Relaxed point defects in Sr3MgZn7 (Cmcm)

Each is one defect in a periodic cell, named by the atoms that it adds and removes. Nearby atoms may have rearranged, and its site needn't be the most stable one. Unless it was free, the lattice is the bulk crystal's, which may come from another functional.

One Sr vacancy (Mg6Sr17Zn42), relaxed in r2SCAN:
65
Lattice="-6.4283 -10.2349 0 0 -20.4697 0 0 0 12.4699" pbc="T T T"
Zn -2.157 -15.735 0.289
Zn -0.012 -5.516 0.37
Zn -4.283 -26.195 0.64
Sr -4.27 -22.686 0.666
Sr -2.134 -12.311 0.684
Sr -0.005 -2.065 0.673
Zn -6.286 -20.112 1.13
Zn -2.322 -20.099 1.094
Zn -4.239 -9.665 1.285
Zn -2.345 -17.722 1.773
Zn -6.354 -17.745 1.885
Zn -4.288 -7.528 2.698
Mg -0.224 -19.401 2.861
Sr -0.131 -15.408 2.987
Zn -6.385 -21.684 3.1
Sr -4.339 -15.399 3.101
Mg -2.015 -9.266 3.135
Sr -2.058 -5.203 3.099
Zn -2.091 -21.518 3.192
Mg -4.279 -19.478 3.166
Zn -4.36 -10.993 3.392
Zn -2.288 -17.722 4.215
Zn -6.406 -17.783 4.374
Zn -4.929 -9.033 5.045
Zn -6.414 -20.149 5.067
Zn -4.383 -26.719 5.27
Zn -1.643 -19.903 5.252
Sr -4.205 -22.603 5.499
Sr -6.365 -12.374 5.617
Sr -2.157 -12.367 5.557
Zn -2.152 -15.727 5.753
Zn -0.297 -17.543 5.862
Zn -0.065 -5.557 5.872
Zn -6.228 -25.254 6.37
Zn -2.444 -4.918 6.474
Zn -4.295 -14.837 6.578
Sr -4.199 -18.316 6.903
Sr -2.266 -8.255 6.862
Zn -6.198 -29.745 7.417
Zn -2.035 -20.944 7.494
Zn -0.019 -10.646 7.456
Zn -2.261 -23.378 8.017
Zn -6.292 -23.322 7.962
Zn -4.232 -12.851 8.138
Mg -4.272 -21.468 9.24
Zn -1.835 -19.114 9.243
Sr -2.083 -15.247 9.25
Sr -4.339 -25.692 9.272
Zn -4.461 -9.194 9.267
Zn -0.054 -8.951 9.291
Sr -0.025 -5 9.315
Mg -2.093 -11.241 9.366
Mg -0.008 -1.133 9.418
Zn -6.334 -23.21 10.471
Zn -2.253 -23.226 10.515
Zn -4.222 -12.824 10.582
Zn -6.347 -20.821 11.205
Zn -2.194 -20.805 11.155
Zn -4.282 -10.492 11.376
Sr -4.287 -18.222 11.618
Sr -2.105 -8.065 11.801
Sr -0.034 -18.282 11.863
Zn -6.343 -25.177 12.026
Zn -4.309 -14.79 12.057
Zn -2.226 -4.707 12.074

One Mg vacancy (Mg5Sr18Zn42), relaxed in r2SCAN:
65
Lattice="-6.4283 -10.2349 0 0 -20.4697 0 0 0 12.4699" pbc="T T T"
Zn -4.288 -26.051 0.387
Zn -2.141 -15.816 0.387
Zn 0 -5.555 0.379
Sr -4.306 -22.676 0.639
Sr -2.122 -12.441 0.639
Sr 0 -2.158 0.671
Zn 0 -9.911 1.171
Zn -2.271 -20.161 1.259
Zn -4.157 -9.926 1.259
Zn -2.309 -17.778 1.891
Zn -4.119 -7.543 1.891
Zn 0 -7.537 1.876
Zn -2.253 -21.843 3.117
Mg -4.377 -19.513 3.117
Sr 0 -15.539 3.117
Sr -4.31 -15.411 3.117
Zn -4.175 -11.608 3.117
Zn 0 -11.521 3.117
Mg -2.052 -9.278 3.117
Sr -2.118 -5.176 3.117
Zn -2.309 -17.778 4.343
Zn -4.119 -7.543 4.343
Zn 0 -7.537 4.359
Zn -2.271 -20.161 4.976
Zn -4.157 -9.926 4.976
Zn 0 -9.911 5.064
Sr -4.306 -22.676 5.595
Sr -2.122 -12.441 5.595
Sr 0 -2.158 5.564
Zn -4.288 -26.051 5.848
Zn -2.141 -15.816 5.848
Zn 0 -5.555 5.856
Zn -4.28 -14.893 6.634
Zn 0 -14.92 6.637
Zn -2.148 -4.658 6.634
Sr 0 -18.298 6.832
Sr -4.3 -18.279 6.939
Sr -2.129 -8.044 6.939
Zn -2.117 -20.772 7.417
Zn -4.312 -10.537 7.417
Zn 0 -10.563 7.462
Zn -2.149 -23.133 8.122
Zn -4.279 -12.898 8.122
Zn 0 -12.93 8.126
Sr -4.292 -25.477 9.352
Mg -4.27 -21.427 9.352
Zn -2.101 -19.175 9.352
Sr -2.136 -15.242 9.352
Mg -2.159 -11.192 9.352
Zn -4.327 -8.94 9.352
Zn 0 -8.937 9.352
Sr 0 -4.962 9.352
Mg 0 -0.955 9.352
Zn -2.149 -23.133 10.583
Zn -4.279 -12.898 10.583
Zn 0 -12.93 10.579
Zn 0 -10.563 11.243
Zn -2.117 -20.772 11.288
Zn -4.312 -10.537 11.288
Sr -4.3 -18.279 11.766
Sr -2.129 -8.044 11.766
Sr 0 -18.298 11.873
Zn -4.28 -14.893 12.071
Zn 0 -14.92 12.068
Zn -2.148 -4.658 12.071

One Zn vacancy (Mg6Sr18Zn41), relaxed in r2SCAN:
65
Lattice="-6.4283 -10.2349 0 0 -20.4697 0 0 0 12.4699" pbc="T T T"
Zn -4.286 -26.057 0.414
Zn -2.142 -15.822 0.414
Zn 0 -5.626 0.368
Sr 0 -2.227 0.645
Sr -4.254 -22.678 0.679
Sr -2.174 -12.443 0.679
Zn -2.133 -20.197 1.193
Zn -4.295 -9.962 1.193
Zn 0 -10.007 1.46
Zn -2.123 -17.835 1.88
Zn -4.305 -7.6 1.88
Zn 0 -7.58 1.898
Zn -2.102 -21.789 3.117
Mg 0 -19.565 3.117
Mg -4.205 -19.504 3.117
Sr 0 -15.639 3.117
Sr -4.283 -15.515 3.117
Zn -4.326 -11.554 3.117
Mg -2.223 -9.269 3.117
Sr -2.145 -5.28 3.117
Zn 0 -7.58 4.337
Zn -2.123 -17.835 4.355
Zn -4.305 -7.6 4.355
Zn 0 -10.007 4.775
Zn -2.133 -20.197 5.042
Zn -4.295 -9.962 5.042
Sr -4.254 -22.678 5.556
Sr -2.174 -12.443 5.556
Sr 0 -2.227 5.59
Zn -4.286 -26.057 5.821
Zn -2.142 -15.822 5.821
Zn 0 -5.626 5.867
Zn -4.286 -14.948 6.642
Zn 0 -14.875 6.561
Zn -2.142 -4.713 6.642
Sr -4.295 -18.342 6.879
Sr 0 -18.313 6.908
Sr -2.133 -8.107 6.879
Zn 0 -10.602 7.277
Zn -2.139 -20.822 7.454
Zn -4.289 -10.587 7.454
Zn -2.161 -23.187 8.123
Zn -4.268 -12.952 8.123
Zn 0 -12.923 8.116
Sr -4.294 -25.498 9.352
Mg -4.292 -21.46 9.352
Zn -2.145 -19.188 9.352
Sr -2.134 -15.264 9.352
Mg -2.136 -11.226 9.352
Zn 0 -9.178 9.352
Zn -4.283 -8.953 9.352
Sr 0 -5.011 9.352
Mg 0 -0.995 9.352
Zn -2.161 -23.187 10.582
Zn -4.268 -12.952 10.582
Zn 0 -12.923 10.589
Zn -2.139 -20.822 11.251
Zn -4.289 -10.587 11.251
Zn 0 -10.602 11.427
Sr -4.295 -18.342 11.826
Sr 0 -18.313 11.797
Sr -2.133 -8.107 11.826
Zn -4.286 -14.948 12.063
Zn 0 -14.875 12.144
Zn -2.142 -4.713 12.063
